Relaxed structures: F-43m GaP(111)B on R-3 BiI3(0001)

4 cells of GaP(111)B on 1 of BiI3(0001), with [1-10] along [1-210]; the film is strained by −1.7% and −1.7% in the plane and +0.9% along its normal. The learned potential PET-MAD placed the film on the substrate, for up to three pairs of terminations. DFT then relaxed up to 6 Å on each side of the interface, with the rest of the substrate held and the rest of the film rigid, and the same atoms of each slab alone.

The interface (6 Bi, 32 Ga, 18 I and 32 P atoms), relaxed in r2SCAN+rVV10:
88
Lattice="7.5586 0 0 -3.7793 6.5459 0 0 0 57.6" pbc="T T F"
I 1.249 2.19 7.095
I -2.507 4.368 7.097
I 1.258 6.533 7.096
Bi 0.002 4.367 8.891
Bi -3.778 6.545 8.89
I -1.242 2.172 10.69
I 2.523 4.38 10.69
I -1.276 6.534 10.695
I 5.023 0.017 13.973
I 1.283 2.187 13.973
I 5.032 4.341 13.973
Bi 3.779 2.182 15.788
Bi 0 4.364 15.766
I -1.252 2.204 17.581
I 2.496 4.359 17.581
I -1.244 6.528 17.581
I 5.02 0.027 20.821
I 1.226 2.221 20.936
I -2.524 4.388 20.858
Bi 3.846 2.303 22.65
Bi 7.39 0.087 22.676
I -1.175 6.374 24.251
I 2.584 4.346 24.53
I 6.206 2.024 24.699
Ga 2.589 0.492 26.941
P -1.161 2.737 28.046
P 2.61 2.565 28.139
P -2.962 6.048 28.181
P 0.613 6.053 28.158
Ga 2.603 4.878 28.631
Ga 0.619 1.68 29.089
Ga 4.608 1.681 29.072
Ga -1.167 4.796 29.103
P 2.61 4.888 31.145
P 0.714 1.626 31.408
P 4.509 1.625 31.396
P -1.167 4.886 31.418
Ga 6.389 0.49 32.141
Ga 0.756 3.82 32.147
Ga 4.468 3.818 32.144
Ga 2.613 0.533 32.161
P 2.611 0.528 34.502
P 6.391 0.528 34.502
P 0.722 3.801 34.502
P 4.501 3.801 34.502
Ga -1.168 2.71 35.314
Ga 2.611 2.71 35.314
Ga -3.058 5.983 35.314
Ga 0.722 5.983 35.314
P -1.168 2.71 37.667
P 2.611 2.71 37.667
P -3.058 5.983 37.667
P 0.722 5.983 37.667
Ga 0.722 1.619 38.479
Ga 4.501 1.619 38.479
Ga -1.168 4.892 38.479
Ga 2.611 4.892 38.479
P 0.722 1.619 40.832
P 4.501 1.619 40.832
P -1.168 4.892 40.832
P 2.611 4.892 40.832
Ga 2.611 0.528 41.644
Ga 6.391 0.528 41.644
Ga 0.722 3.801 41.644
Ga 4.501 3.801 41.644
P 2.611 0.528 43.996
P 6.391 0.528 43.996
P 0.722 3.801 43.996
P 4.501 3.801 43.996
Ga -1.168 2.71 44.808
Ga 2.611 2.71 44.808
Ga -3.058 5.983 44.808
Ga 0.722 5.983 44.808
P -1.174 2.717 47.146
P 2.622 2.717 47.146
P -3.057 5.974 47.146
P 0.723 5.985 47.167
Ga 0.725 1.622 47.906
Ga 4.504 1.631 48.001
Ga -1.176 4.89 48.003
Ga 2.622 4.889 48.002
P 0.724 1.621 50.314
P 4.501 1.895 50.387
P -1.405 4.758 50.39
P 2.848 4.757 50.39
Ga 2.75 0.451 50.501
Ga 6.256 0.453 50.499
Ga 0.722 3.961 50.498

The strained slab of F-43m GaP(111)B alone (32 Ga and 32 P atoms), relaxed in r2SCAN+rVV10:
64
Lattice="7.5586 0 0 -3.7793 6.5459 0 0 0 38.4" pbc="T T F"
Ga 2.611 0.523 7.456
P -1.166 2.702 8.41
P 2.614 2.585 8.649
P -2.953 6.036 8.648
P 0.62 6.035 8.645
Ga 2.613 4.887 9.085
Ga 0.59 1.69 9.521
Ga 4.638 1.688 9.52
Ga -1.166 4.729 9.519
P 2.615 4.882 11.596
P 0.718 1.613 11.843
P 4.511 1.613 11.842
P -1.164 4.875 11.842
Ga 2.615 0.518 12.596
Ga 6.394 0.48 12.583
Ga 0.758 3.81 12.583
Ga 4.473 3.81 12.583
P 2.617 0.515 14.94
P 6.396 0.515 14.94
P 0.727 3.788 14.94
P 4.506 3.788 14.94
Ga -1.163 2.697 15.752
Ga 2.617 2.697 15.752
Ga -3.052 5.97 15.752
Ga 0.727 5.97 15.752
P -1.163 2.697 18.105
P 2.617 2.697 18.105
P -3.052 5.97 18.105
P 0.727 5.97 18.105
Ga 0.727 1.606 18.916
Ga 4.506 1.606 18.916
Ga -1.163 4.879 18.916
Ga 2.617 4.879 18.916
P 0.727 1.606 21.269
P 4.506 1.606 21.269
P -1.163 4.879 21.269
P 2.617 4.879 21.269
Ga 2.617 0.515 22.081
Ga 6.396 0.515 22.081
Ga 0.727 3.788 22.081
Ga 4.506 3.788 22.081
P 2.617 0.515 24.434
P 6.396 0.515 24.434
P 0.727 3.788 24.434
P 4.506 3.788 24.434
Ga -1.163 2.697 25.246
Ga 2.617 2.697 25.246
Ga -3.052 5.97 25.246
Ga 0.727 5.97 25.246
P -1.169 2.704 27.583
P 2.628 2.704 27.583
P -3.051 5.961 27.583
P 0.728 5.971 27.605
Ga 0.73 1.608 28.343
Ga 4.509 1.618 28.438
Ga -1.17 4.877 28.441
Ga 2.627 4.876 28.44
P 0.729 1.608 30.751
P 4.506 1.881 30.825
P -1.399 4.745 30.828
P 2.854 4.744 30.828
Ga 2.755 0.438 30.938
Ga 6.261 0.44 30.936
Ga 0.727 3.948 30.935

The interface (6 Bi, 32 Ga, 18 I and 32 P atoms), relaxed in r2SCAN+rVV10:
88
Lattice="7.5586 0 0 -3.7793 6.5459 0 0 0 60.48" pbc="T T F"
I 1.249 2.19 7.596
I -2.507 4.368 7.598
I 1.258 6.533 7.597
Bi 0.002 4.367 9.392
Bi -3.778 6.545 9.391
I -1.242 2.172 11.191
I 2.523 4.38 11.191
I -1.276 6.534 11.196
I 5.023 0.017 14.474
I 1.283 2.187 14.474
I 5.032 4.341 14.474
Bi 3.779 2.182 16.289
Bi 0 4.364 16.267
I -1.252 2.204 18.082
I 2.496 4.359 18.082
I -1.244 6.528 18.082
I 5.03 0.024 21.411
I 1.242 2.156 21.354
I 4.988 4.381 21.41
Bi 7.518 0.034 23.2
Bi 3.719 2.218 23.199
I -1.287 2.265 24.909
I 2.44 4.396 24.929
I 2.439 0.116 25.128
P 0.581 3.148 28.036
P 4.5 3.148 28.043
P 2.534 6.538 28.04
Ga 2.54 2.541 29.042
Ga 4.037 5.144 29.048
Ga 6.32 2.095 29.078
Ga 1.035 5.144 29.05
P 2.543 2.056 31.345
P -3.095 5.384 31.348
P 6.323 2.092 31.405
P 0.622 5.382 31.352
Ga 0.643 1.008 32.177
Ga 4.444 1.008 32.177
Ga -1.237 4.26 32.178
Ga 2.544 4.273 32.15
P 0.653 1.001 34.523
P 4.433 1.001 34.523
P -1.236 4.274 34.523
P 2.543 4.274 34.523
Ga 0.653 3.183 35.335
Ga 4.433 3.183 35.335
Ga -1.236 6.456 35.335
Ga 2.543 6.456 35.335
P 0.653 3.183 37.688
P 4.433 3.183 37.688
P -1.236 6.456 37.688
P 2.543 6.456 37.688
Ga 2.543 2.092 38.5
Ga 6.322 2.092 38.5
Ga 0.653 5.365 38.5
Ga 4.433 5.365 38.5
P 2.543 2.092 40.853
P 6.322 2.092 40.853
P 0.653 5.365 40.853
P 4.433 5.365 40.853
Ga 0.653 1.001 41.665
Ga 4.433 1.001 41.665
Ga -1.236 4.274 41.665
Ga 2.543 4.274 41.665
P 0.653 1.001 44.017
P 4.433 1.001 44.017
P -1.236 4.274 44.017
P 2.543 4.274 44.017
Ga 0.653 3.183 44.829
Ga 4.433 3.183 44.829
Ga -1.236 6.456 44.829
Ga 2.543 6.456 44.829
P 0.715 3.222 47.174
P 4.366 3.22 47.17
P 2.541 6.37 47.165
P -1.242 6.466 47.233
Ga 6.321 2.08 47.586
Ga 2.54 2.073 48.121
Ga -3.105 5.381 48.108
Ga 0.626 5.382 48.105
P 6.319 2.075 49.801
P 2.557 2.026 50.581
P -3.055 5.402 50.57
P 0.577 5.407 50.568
Ga 2.533 4.297 50.814
Ga 0.366 1.173 51.222
Ga 4.74 1.167 51.234
Ga -1.241 3.907 51.206
P 6.337 2.072 52.875

The strained slab of F-43m GaP(111)B alone (32 Ga and 32 P atoms), relaxed in r2SCAN+rVV10:
64
Lattice="7.5586 0 0 -3.7793 6.5459 0 0 0 38.4" pbc="T T F"
P 0.587 3.135 6.797
P 4.501 3.135 6.797
P 2.543 6.524 6.797
Ga 6.323 2.083 7.84
Ga 2.544 2.532 7.814
Ga 1.043 5.131 7.814
Ga 4.044 5.131 7.814
P 2.544 2.045 10.118
P -3.093 5.373 10.118
P 0.622 5.373 10.118
P 6.323 2.082 10.17
Ga 0.641 0.998 10.946
Ga 4.447 0.999 10.946
Ga -1.235 4.248 10.946
Ga 2.544 4.264 10.919
P 0.655 0.989 13.293
P 4.434 0.989 13.293
P -1.234 4.262 13.293
P 2.545 4.262 13.293
Ga 0.655 3.171 14.104
Ga 4.434 3.171 14.104
Ga -1.234 6.444 14.104
Ga 2.545 6.444 14.104
P 0.655 3.171 16.457
P 4.434 3.171 16.457
P -1.235 6.444 16.457
P 2.545 6.444 16.457
Ga 2.545 2.08 17.269
Ga 6.324 2.08 17.269
Ga 0.655 5.353 17.269
Ga 4.434 5.353 17.269
P 2.545 2.08 19.622
P 6.324 2.08 19.622
P 0.655 5.353 19.622
P 4.434 5.353 19.622
Ga 0.655 0.989 20.434
Ga 4.434 0.989 20.434
Ga -1.234 4.262 20.434
Ga 2.545 4.262 20.434
P 0.655 0.989 22.787
P 4.434 0.989 22.787
P -1.234 4.262 22.787
P 2.545 4.262 22.787
Ga 0.655 3.171 23.598
Ga 4.434 3.171 23.598
Ga -1.234 6.444 23.598
Ga 2.545 6.444 23.598
P 0.716 3.211 25.943
P 4.367 3.208 25.939
P 2.543 6.358 25.934
P -1.24 6.454 26.003
Ga 6.322 2.068 26.355
Ga 2.541 2.061 26.89
Ga 0.628 5.37 26.874
Ga 4.456 5.369 26.877
P 6.32 2.063 28.57
P -3.053 5.39 29.339
P 0.578 5.395 29.338
P 2.559 2.014 29.35
Ga 2.535 4.285 29.583
Ga 0.368 1.162 29.992
Ga 4.742 1.156 30.003
Ga -1.239 3.896 29.975
P 6.339 2.06 31.644
